Relaxed crystal structures

Zr3Al2C2 (R-3m), relaxed in r2SCAN:
{"group": "R-3m", "cell": {"a": 3.309, "c": 36.59}, "sites": [["Zr", "3a", 0, 0, 0], ["Zr", "6c", 0, 0, 0.4044], ["Al", "6c", 0, 0, 0.1374], ["C", "6c", 0, 0, 0.2946]]}

Zr9Al8C6 (P-3), relaxed in r2SCAN:
{"group": "P-3", "cell": {"a": 5.81, "c": 12.419}, "sites": [["Zr", "1a", 0, 0, 0], ["Zr", "2d", "1/3", "2/3", -0.0015], ["Zr", "6g", 0.6585, -0.0093, 0.2081], ["C", "6g", 0.3343, 0.0029, 0.1131], ["Al", "2d", "1/3", "2/3", 0.4024], ["Al", "6g", 0.7896, 0.6605, 0.4125]]}

Ti6Al2C5 (R-3m), relaxed in r2SCAN:
{"group": "R-3m", "cell": {"a": 3.067, "c": 57.099}, "sites": [["C", "3a", 0, 0, 0], ["Ti", "6c", 0, 0, 0.3119], ["C", "6c", 0, 0, 0.3771], ["Ti", "6c", 0, 0, 0.0642], ["C", "6c", 0, 0, 0.245], ["Ti", "6c", 0, 0, 0.44], ["Al", "6c", 0, 0, 0.1468]]}

W6Al2C5 (P63/mmc), relaxed in r2SCAN:
{"group": "P6_3/mmc", "cell": {"a": 2.9, "c": 41.935}, "sites": [["C", "2c", "1/3", "2/3", 0.25], ["W", "4e", 0, 0, 0.2162], ["C", "4f", "1/3", "2/3", 0.1821], ["W", "4e", 0, 0, 0.1485], ["C", "4f", "1/3", "2/3", 0.1139], ["W", "4e", 0, 0, 0.0811], ["Al", "4f", "1/3", "2/3", 0.0278]]}

Hf12Al4C9 (P-31m), relaxed in r2SCAN:
{"group": "P-31m", "cell": {"a": 5.695, "c": 12.899}, "sites": [["C", "1a", 0, 0, 0], ["C", "2c", "1/3", "2/3", 0], ["Hf", "6k", 0.3338, 0, 0.1003], ["C", "6k", 0.6654, 0, 0.2114], ["Hf", "2e", 0, 0, 0.2962], ["Hf", "4h", "1/3", "2/3", 0.3042], ["Al", "1b", 0, 0, 0.5], ["Al", "3g", 0.5, 0, 0.5]]}

Hf12Al4C9 (C2/m), relaxed in r2SCAN:
{"group": "C2/m", "cell": {"a": 17.226, "b": 3.293, "c": 12.495, "beta": 90.17}, "sites": [["C", "2a", 0, 0, 0], ["C", "4i", 0.3338, 0, -0.0004], ["Hf", "4i", 0.1104, 0, 0.1039], ["Hf", "4i", 0.4451, 0, 0.1049], ["Hf", "4i", 0.7783, 0, 0.1024], ["C", "4i", 0.2223, 0, 0.2145], ["C", "4i", 0.5561, 0, 0.2188], ["C", "4i", 0.8899, 0, 0.2171], ["Hf", "4i", 0.0004, 0, 0.3167], ["Hf", "4i", 0.3324, 0, 0.3087], ["Hf", "4i", 0.6687, 0, 0.3096], ["Al", "4i", 0.5713, 0, 0.5029], ["Al", "4i", 0.1907, 0, 0.502]]}

Ti12Al4C9 (C2/m), relaxed in r2SCAN:
{"group": "C2/m", "cell": {"a": 16.343, "b": 3.094, "c": 11.732, "beta": 90.2}, "sites": [["C", "2a", 0, 0, 0], ["C", "4i", 0.3339, 0, -0.0003], ["Ti", "4i", 0.1104, 0, 0.1021], ["Ti", "4i", 0.4452, 0, 0.103], ["Ti", "4i", 0.7785, 0, 0.1002], ["C", "4i", 0.2227, 0, 0.2122], ["C", "4i", 0.5563, 0, 0.2172], ["C", "4i", 0.8899, 0, 0.2148], ["Ti", "4i", 0.0001, 0, 0.3105], ["Ti", "4i", 0.3324, 0, 0.3029], ["Ti", "4i", 0.6694, 0, 0.3035], ["Al", "4i", 0.5714, 0, 0.5022], ["Al", "4i", 0.1906, 0, 0.5021]]}

Hf9Al4C6 (C2/m), relaxed in r2SCAN:
{"group": "C2/m", "cell": {"a": 17.267, "b": 3.294, "c": 10.557, "beta": 111.55}, "sites": [["Hf", "2a", 0, 0, 0], ["Hf", "4i", 0.3346, 0, 0.0041], ["C", "4i", 0.1412, 0, 0.1352], ["C", "4i", 0.4765, 0, 0.1415], ["C", "4i", 0.8096, 0, 0.1403], ["Hf", "4i", 0.9491, 0, 0.2679], ["Hf", "4i", 0.2779, 0, 0.2572], ["Hf", "4i", 0.6151, 0, 0.2581], ["Al", "4i", 0.572, 0, 0.5032], ["Al", "4i", 0.1912, 0, 0.5021]]}

Hf3AlC2 (C2/m), relaxed in r2SCAN:
{"group": "C2/m", "cell": {"a": 17.154, "b": 3.291, "c": 12.532, "beta": 90.29}, "sites": [["C", "4i", 0.3359, 0, 0.0003], ["Hf", "4i", 0.1135, 0, 0.1084], ["Hf", "4i", 0.4406, 0, 0.1157], ["Hf", "4i", 0.7782, 0, 0.1033], ["C", "4i", 0.2211, 0, 0.2123], ["C", "4i", 0.5552, 0, 0.2163], ["C", "4i", 0.8895, 0, 0.2154], ["Hf", "4i", 0.0016, 0, 0.3181], ["Hf", "4i", 0.3302, 0, 0.3116], ["Hf", "4i", 0.6687, 0, 0.3114], ["Al", "4i", 0.5714, 0, 0.5026], ["Al", "4i", 0.191, 0, 0.5016]]}

Hf12Al4C9 (P-3m1), relaxed in r2SCAN:
{"group": "P-3m1", "cell": {"a": 9.912, "c": 12.492}, "sites": [["C", "1a", 0, 0, 0], ["C", "2d", "1/3", "2/3", -0.0009], ["C", "6g", 0.3323, 0, 0], ["Hf", "6i", 0.1101, -0.1101, 0.1058], ["Hf", "6i", 0.4445, -0.4445, 0.1027], ["Hf", "6i", 0.7787, -0.7787, 0.1029], ["C", "6i", 0.222, -0.222, 0.2156], ["C", "6i", 0.5559, -0.5559, 0.2148], ["C", "6i", 0.8895, -0.8895, 0.2202], ["Hf", "2c", 0, 0, 0.3232], ["Hf", "2d", "1/3", "2/3", 0.3056], ["Hf", "2d", "1/3", "2/3", 0.6938], ["Hf", "12j", 0.3368, -0.0002, 0.3117], ["Al", "6i", 0.1465, -0.1465, 0.4982], ["Al", "6i", 0.4259, -0.4259, 0.4976]]}

Nb3AlC2 (P-3m1), relaxed in LDA:
{"group": "P-3m1", "cell": {"a": 9.467, "c": 11.885}, "sites": [["C", "6g", 0.3309, 0, 0], ["Nb", "6i", 0.1157, -0.1157, 0.1111], ["Nb", "6i", 0.4506, -0.4506, 0.1074], ["Nb", "6i", 0.7856, -0.7856, 0.1088], ["C", "6i", 0.2209, -0.2209, 0.2127], ["C", "6i", 0.5555, -0.5555, 0.2097], ["C", "6i", 0.8901, -0.8901, 0.2178], ["Nb", "2c", 0, 0, 0.3225], ["Nb", "2d", "1/3", "2/3", 0.3009], ["Nb", "2d", "1/3", "2/3", 0.6992], ["Nb", "12j", 0.3375, -0.0002, 0.3149], ["Al", "6i", 0.1465, -0.1465, 0.4993], ["Al", "6i", 0.4247, -0.4247, 0.4991]]}

Hf3AlC2 (P-3m1), relaxed in r2SCAN:
{"group": "P-3m1", "cell": {"a": 9.899, "c": 12.512}, "sites": [["C", "6g", 0.3321, 0, 0], ["Hf", "6i", 0.1146, -0.1146, 0.1115], ["Hf", "6i", 0.4493, -0.4493, 0.1076], ["Hf", "6i", 0.7842, -0.7842, 0.1085], ["C", "6i", 0.2216, -0.2216, 0.2131], ["C", "6i", 0.5556, -0.5556, 0.2121], ["C", "6i", 0.8891, -0.8891, 0.2176], ["Hf", "2c", 0, 0, 0.3221], ["Hf", "2d", "1/3", "2/3", 0.3051], ["Hf", "2d", "1/3", "2/3", 0.6948], ["Hf", "12j", 0.3371, -0.0002, 0.3152], ["Al", "6i", 0.1466, -0.1466, 0.4984], ["Al", "6i", 0.4256, -0.4256, 0.498]]}

Hf3AlC2 (P-3m1), relaxed in LDA:
{"group": "P-3m1", "cell": {"a": 9.761, "c": 12.339}, "sites": [["C", "6g", 0.332, 0, 0], ["Hf", "6i", 0.114, -0.114, 0.1104], ["Hf", "6i", 0.4487, -0.4487, 0.1068], ["Hf", "6i", 0.7834, -0.7834, 0.108], ["C", "6i", 0.2216, -0.2216, 0.2132], ["C", "6i", 0.5554, -0.5554, 0.2121], ["C", "6i", 0.8891, -0.8891, 0.2177], ["Hf", "2c", 0, 0, 0.3208], ["Hf", "2d", "1/3", "2/3", 0.3051], ["Hf", "2d", "1/3", "2/3", 0.6947], ["Hf", "12j", 0.3369, -0.0003, 0.3141], ["Al", "6i", 0.1467, -0.1467, 0.4988], ["Al", "6i", 0.4257, -0.4257, 0.4982]]}

Ti28Al8C21 (P-3), relaxed in LDA:
{"group": "P-3", "cell": {"a": 8.067, "c": 11.633}, "sites": [["C", "1a", 0, 0, 0], ["C", "6g", 0.2851, 0.8573, 0], ["Ti", "6g", 0.1896, 0.2365, 0.1021], ["Ti", "6g", 0.9057, 0.3807, 0.1007], ["Ti", "2d", "1/3", "2/3", 0.1002], ["C", "6g", 0.8106, 0.7642, 0.2157], ["C", "6g", 0.0942, 0.6181, 0.2128], ["C", "2d", "2/3", "1/3", 0.2108], ["Ti", "2c", 0, 0, 0.3119], ["Ti", "6g", 0.2846, 0.8529, 0.3029], ["Ti", "6g", 0.7151, 0.1466, 0.3024], ["Al", "6g", 0.3341, 0.0468, 0.5004], ["Al", "2d", "1/3", "2/3", 0.4987]]}

Hf12Al4C7 (P-3m1), relaxed in r2SCAN:
{"group": "P-3m1", "cell": {"a": 9.888, "c": 12.507}, "sites": [["C", "1a", 0, 0, 0], ["C", "2d", "1/3", "2/3", -0.0002], ["Hf", "6i", 0.1059, -0.1059, 0.1153], ["Hf", "6i", 0.4405, -0.4405, 0.1102], ["Hf", "6i", 0.7743, -0.7743, 0.1102], ["C", "6i", 0.2221, -0.2221, 0.2118], ["C", "6i", 0.5558, -0.5558, 0.2098], ["C", "6i", 0.8896, -0.8896, 0.2166], ["Hf", "2c", 0, 0, 0.3296], ["Hf", "2d", "1/3", "2/3", 0.3096], ["Hf", "2d", "1/3", "2/3", 0.6906], ["Hf", "12j", 0.338, 0.0002, 0.3126], ["Al", "6i", 0.1462, -0.1462, 0.4982], ["Al", "6i", 0.4262, -0.4262, 0.4982]]}

Hf3AlC2 (R-3m), relaxed in r2SCAN:
{"group": "R-3m", "cell": {"a": 3.28, "c": 58.857}, "sites": [["C", "3a", 0, 0, 0], ["C", "3b", 0, 0, 0.5], ["Hf", "6c", 0, 0, 0.3113], ["C", "6c", 0, 0, 0.3798], ["Hf", "6c", 0, 0, 0.0662], ["Al", "6c", 0, 0, 0.2273], ["Hf", "6c", 0, 0, 0.1454]]}
